Relaxed surfaces of AlPd2Mg2 (I4/mmm)

Miller indices refer to the conventional cell with roughly a = 3.1 Å, c = 16.1 Å. A slab's termination, or an adsorbate's site, needn't be the most stable one. Unless it was free, the lattice is the bulk crystal's, which may come from another functional.

A (001) slab (1 Al, 2 Mg and 2 Pd atoms), relaxed in RPBE:
5
Lattice="3.1425 0 0 0 3.1425 0 0 0 20.6927" pbc="T T F"
Mg 0 0 7.2
Pd 1.571 1.571 8.85
Al 0 0 10.346
Pd 1.571 1.571 11.843
Mg 0 0 13.493

A (001) slab with H added as an adsorbate (4 Al, 1 H, 8 Mg and 8 Pd atoms), relaxed in RPBE with the first 12 atoms held:
21
Lattice="6.285 0 0 0 6.285 0 0 0 20.6927" pbc="T T F"
Mg 0 0 5.95
Mg 3.142 0 5.95
Mg 0 3.142 5.95
Mg 3.142 3.142 5.95
Pd 1.571 1.571 7.6
Pd 4.714 1.571 7.6
Pd 1.571 4.714 7.6
Pd 4.714 4.714 7.6
Al 0 0 9.096
Al 3.142 0 9.096
Al 0 3.142 9.096
Al 3.142 3.142 9.096
Pd 1.571 1.574 10.511
Pd 1.571 4.711 10.511
Pd 4.714 1.516 10.657
Pd 4.714 4.769 10.657
Mg 3.147 3.142 12.18
Mg 6.281 3.142 12.18
Mg 0.105 0 12.393
Mg 3.037 0 12.393
H 1.571 0 13.685

A (001) slab with H added as an adsorbate (4 Al, 1 H, 8 Mg and 8 Pd atoms), relaxed in RPBE with the first 12 atoms held:
21
Lattice="6.285 0 0 0 6.285 0 0 0 20.6927" pbc="T T F"
Mg 0 0 5.95
Mg 3.142 0 5.95
Mg 0 3.142 5.95
Mg 3.142 3.142 5.95
Pd 1.571 1.571 7.6
Pd 4.714 1.571 7.6
Pd 1.571 4.714 7.6
Pd 4.714 4.714 7.6
Al 0 0 9.096
Al 3.142 0 9.096
Al 0 3.142 9.096
Al 3.142 3.142 9.096
Pd 1.583 1.583 10.443
Pd 4.707 1.553 10.634
Pd 1.553 4.707 10.634
Pd 4.744 4.744 10.633
Mg 3.196 3.196 12.217
Mg 3.015 0.072 12.303
Mg 0.072 3.015 12.303
Mg 6.265 6.265 12.372
H 1.062 1.062 13.545

A (001) slab with CO added as an adsorbate (4 Al, 1 C, 8 Mg, 1 O and 8 Pd atoms), relaxed in RPBE with the first 12 atoms held:
22
Lattice="6.285 0 0 0 6.285 0 0 0 20.6927" pbc="T T F"
Mg 0 0 5.95
Mg 3.142 0 5.95
Mg 0 3.142 5.95
Mg 3.142 3.142 5.95
Pd 1.571 1.571 7.6
Pd 4.714 1.571 7.6
Pd 1.571 4.714 7.6
Pd 4.714 4.714 7.6
Al 0 0 9.096
Al 3.142 0 9.096
Al 0 3.142 9.096
Al 3.142 3.142 9.096
Pd 1.564 1.579 10.58
Pd 4.721 1.579 10.579
Pd 1.563 4.706 10.581
Pd 4.721 4.706 10.58
Mg -0.001 0 12.231
Mg 3.142 0 12.231
Mg 3.143 3.142 12.231
Mg 0 3.142 12.269
C 6.258 3.134 14.494
O 6.243 3.128 15.65

A (001) slab with CO added as an adsorbate (4 Al, 1 C, 8 Mg, 1 O and 8 Pd atoms), relaxed in RPBE with the first 12 atoms held:
22
Lattice="6.285 0 0 0 6.285 0 0 0 20.6927" pbc="T T F"
Mg 0 0 5.95
Mg 3.142 0 5.95
Mg 0 3.142 5.95
Mg 3.142 3.142 5.95
Pd 1.571 1.571 7.6
Pd 4.714 1.571 7.6
Pd 1.571 4.714 7.6
Pd 4.714 4.714 7.6
Al 0 0 9.096
Al 3.142 0 9.096
Al 0 3.142 9.096
Al 3.142 3.142 9.096
Pd 1.558 4.714 10.542
Pd 4.726 4.714 10.539
Pd 1.561 1.571 10.616
Pd 4.724 1.571 10.616
Mg 3.142 3.157 12.223
Mg 3.142 6.27 12.223
Mg -0.001 3.177 12.306
Mg -0.001 6.25 12.306
C 6.253 4.714 14.229
O 6.23 4.714 15.397
